Relaxed surfaces of Zr3Na2As3S2 (I4/mmm)

Miller indices refer to the conventional cell with roughly a = 3.8 Å, c = 28.2 Å. A slab's termination, or an adsorbate's site, needn't be the most stable one. Unless it was free, the lattice is the bulk crystal's, which may come from another functional.

A (001) slab (3 As, 2 Na, 2 S and 3 Zr atoms), relaxed in r2SCAN+rVV10:
10
Lattice="3.8663 0 0 0 3.8663 0 0 0 26.544" pbc="T T F"
Na 0 0 7.56
S 1.933 1.933 7.902
Zr 1.933 1.933 10.299
As 0 0 10.541
Zr 0 0 13.272
As 1.933 1.933 13.272
As 0 0 16.003
Zr 1.933 1.933 16.245
S 1.933 1.933 18.642
Na 0 0 18.984

A (110) slab (12 As, 8 Na, 8 S and 12 Zr atoms), relaxed in r2SCAN+rVV10:
40
Lattice="5.4678 0 0 -2.7339 13.9723 0 0 0 23.2017" pbc="T T F"
S 2.734 5.214 7.191
S 0 8.758 7.191
Na 0 5.723 7.316
Na 2.734 8.249 7.316
As 2.734 0 7.412
As 0 2.662 7.443
As 2.734 11.31 7.443
Zr 2.734 2.859 7.692
Zr 0 11.114 7.692
Zr 0 0 7.765
Na 2.734 5.766 10.118
Na 0 8.206 10.118
Zr 0 3.013 10.199
S 0 5.397 10.183
S 2.734 8.575 10.183
Zr 2.734 10.959 10.199
As 0 0 10.309
Zr 2.734 0 10.257
As 2.734 2.764 10.276
As 0 11.208 10.276
Zr 0 0 12.945
As 2.734 0 12.893
As 0 2.764 12.925
As 2.734 11.208 12.925
Zr 2.734 3.013 13.003
S 2.734 5.397 13.018
S 0 8.575 13.018
Zr 0 10.959 13.003
Na 0 5.766 13.084
Na 2.734 8.206 13.084
Zr 2.734 0 15.437
Zr 0 2.859 15.51
Zr 2.734 11.114 15.51
As 0 0 15.789
As 2.734 2.662 15.758
As 0 11.31 15.758
Na 2.734 5.723 15.885
Na 0 8.249 15.885
S 0 5.214 16.01
S 2.734 8.758 16.01

A (112) slab (12 As, 8 Na, 8 S and 12 Zr atoms), relaxed in r2SCAN+rVV10:
40
Lattice="5.4678 0 0 0 14.2373 0 0 0 25.2658" pbc="T T F"
S 2.734 8.414 7.092
Na 0 7.963 7.225
As 0 10.756 8.013
Zr 2.734 10.529 8.187
As 2.734 13.345 8.537
Zr 0 13.259 8.896
As 0 1.666 9.192
Zr 2.734 1.765 9.449
S 2.734 4.17 9.365
Na 2.734 7.017 9.73
Na 0 4.553 9.768
S 0 7.413 10.038
Zr 0 9.745 10.589
As 2.734 9.984 10.714
Zr 2.734 12.688 11.334
As 0 12.675 11.371
As 2.734 1.145 11.962
Zr 0 1.399 11.951
Na 2.734 4.098 12.365
S 0 3.719 12.495
S 2.734 6.843 12.771
Na 0 6.464 12.901
Zr 2.734 9.164 13.315
As 0 9.417 13.304
Zr 0 12.111 13.932
As 2.734 12.125 13.895
As 0 0.578 14.552
Zr 2.734 0.817 14.677
S 2.734 3.15 15.228
Na 0 3.546 15.535
Na 2.734 6.009 15.497
Zr 0 8.798 15.817
S 0 6.392 15.901
As 2.734 8.896 16.074
Zr 2.734 11.54 16.369
As 0 11.455 16.729
Zr 0 0.033 17.079
As 2.734 14.043 17.253
Na 2.734 2.599 18.041
S 0 2.148 18.174

A (114) slab (15 As, 10 Na, 10 S and 15 Zr atoms), relaxed in r2SCAN+rVV10:
50
Lattice="5.4678 0 0 2.7339 15.0041 0 0 0 29.3905" pbc="T T F"
Na 2.734 6.23 7.289
S 5.468 6.664 7.262
As 2.734 8.808 8.588
Zr 5.468 8.562 8.719
As 5.468 11.229 9.598
Na 5.468 4.942 9.675
S 2.734 5.204 9.914
Zr 2.734 11.089 9.931
As 2.734 13.622 10.704
Zr 5.468 13.661 10.949
Zr 2.734 7.34 10.959
As 5.468 7.566 11.106
S 2.734 1.036 11.279
Na 5.468 1.349 11.734
Na 2.734 3.676 12.304
As 2.734 10.067 12.258
Zr 5.468 10.074 12.254
S 5.468 4.077 12.527
As 5.468 12.614 13.315
Zr 2.734 12.834 13.373
Zr 5.468 6.272 13.487
As 2.734 6.507 13.587
Na 2.734 0.405 14.236
S 5.468 0.042 14.262
Zr 2.734 9.026 14.695
As 5.468 9.026 14.695
S 2.734 3.007 15.128
Na 5.468 2.644 15.155
As 2.734 11.546 15.804
Zr 5.468 11.781 15.904
Zr 2.734 5.219 16.018
As 5.468 5.439 16.075
S 5.468 13.976 16.864
As 2.734 7.986 17.133
Zr 5.468 7.979 17.137
Na 2.734 14.377 17.087
Na 2.734 1.699 17.656
S 5.468 2.013 18.112
As 5.468 10.487 18.284
Zr 5.468 4.392 18.442
Zr 2.734 10.713 18.431
As 2.734 4.431 18.687
Zr 2.734 6.964 19.46
S 2.734 12.849 19.477
Na 5.468 13.11 19.716
As 5.468 6.824 19.792
Zr 5.468 9.491 20.672
As 2.734 9.245 20.803
S 5.468 11.389 22.128
Na 2.734 11.822 22.101
